Relaxed point defects in PbSi17O36 (I-4)

Each is one defect in a periodic cell, named by the atoms that it adds and removes. Nearby atoms may have rearranged, and its site needn't be the most stable one. Unless it was free, the lattice is the bulk crystal's, which may come from another functional.

One O vacancy (O71Pb2Si34), relaxed in r2SCAN:
107
Lattice="-7.4458 -7.4458 -3.6947 0 14.8915 0 0 14.8915 -14.7786" pbc="T T T"
Si -7.438 17.367 -18.438
Pb -7.339 7.856 -18.111
O -7.06 13.606 -17.525
O -7.054 18.584 -17.467
Si -7.438 14.881 -16.605
O -3.779 19.277 -15.915
O -6.223 20.376 -15.776
O -6.162 10.204 -15.743
O -3.665 14.527 -15.73
O -6.162 15.332 -15.738
O -3.688 24.201 -15.65
Si -4.952 19.822 -14.949
Si -4.918 14.892 -14.808
Si -4.93 9.787 -14.749
O -4.308 21.041 -14.092
O -5.456 18.613 -14.005
O -4.543 11.071 -13.874
O -5.344 13.594 -13.942
O -0.424 18.566 -13.874
O -0.454 23.535 -13.866
O -5.44 8.554 -13.845
O -4.558 16.117 -13.819
O -0.784 13.563 -13.695
Si -4.852 7.26 -13.052
Si -4.943 12.364 -12.984
Si -5.019 17.429 -13.006
Si -0.104 27.275 -12.865
Si -0.068 17.419 -12.841
O -6.022 6.532 -12.206
O -3.668 7.805 -12.105
O -6.221 11.963 -12.083
O -3.688 12.774 -12.066
O -3.752 17.961 -12.142
O -1.305 16.938 -11.967
O -6.24 17.044 -12.03
O -1.181 21.903 -11.908
O -1.194 11.82 -11.791
Pb -7.442 7.454 -11.07
Si -2.485 7.453 -11.067
Si -7.422 12.43 -11.113
Si -2.63 17.42 -11.129
Si -2.503 12.388 -11.04
O -6.937 13.711 -10.264
O -3.218 16.139 -10.347
O -2.156 8.746 -10.168
O -2.095 13.72 -10.213
O -2.12 18.604 -10.172
O -7.078 3.746 -10.118
O -2.943 6.226 -10.128
O -6.537 8.9 -9.966
O -3.05 11.243 -10.041
Si -2.592 15 -9.369
Si -7.395 0.004 -9.269
Si -2.581 9.956 -9.188
Si -2.537 19.847 -9.222
Si -7.318 10.049 -9.125
O -1.345 15.743 -8.649
O -3.81 4.492 -8.355
O -6.165 0.43 -8.323
O -6.292 5.444 -8.31
O -3.808 9.484 -8.254
O -1.313 10.376 -8.285
O -3.684 14.495 -8.299
O -1.282 20.244 -8.292
O -6.246 10.581 -8.039
Si -4.933 0.027 -7.369
Si -5.02 5.003 -7.411
Si -0.043 9.966 -7.384
Si -4.967 9.979 -7.245
O -4.475 6.275 -6.589
O -4.536 1.305 -6.478
O -5.473 3.788 -6.451
O -0.432 8.7 -6.467
O -5.315 -1.217 -6.415
O -0.353 18.689 -6.4
O -5.441 8.734 -6.338
O -4.384 11.178 -6.332
O -0.904 13.527 -6.185
Si -4.968 2.55 -5.547
Si -4.914 7.423 -5.534
Si -4.891 12.439 -5.467
Si -0.146 12.326 -5.396
O -3.666 3.016 -4.718
O -3.609 7.901 -4.695
O -1.198 16.886 -4.734
O -6.194 -2.913 -4.618
O -6.161 2.083 -4.565
O -6.032 6.829 -4.558
O -1.159 6.956 -4.633
O -3.702 12.872 -4.473
O -1.259 11.737 -4.386
Si -2.46 2.434 -3.812
Si -2.415 7.419 -3.735
Si -2.493 12.357 -3.531
O -3.01 1.14 -3.025
O -1.96 3.637 -2.849
O -2.874 6.155 -2.842
O -2.006 8.66 -2.78
O -1.966 13.607 -2.671
O -3.045 11.136 -2.616
Si -2.473 4.872 -1.951
Si -2.441 0.079 -1.92
Si -2.477 9.858 -1.807
O -1.269 0.815 -1.142
O -1.288 5.315 -0.937
O -1.233 10.334 -0.909
Si -0.015 4.955 -0.031
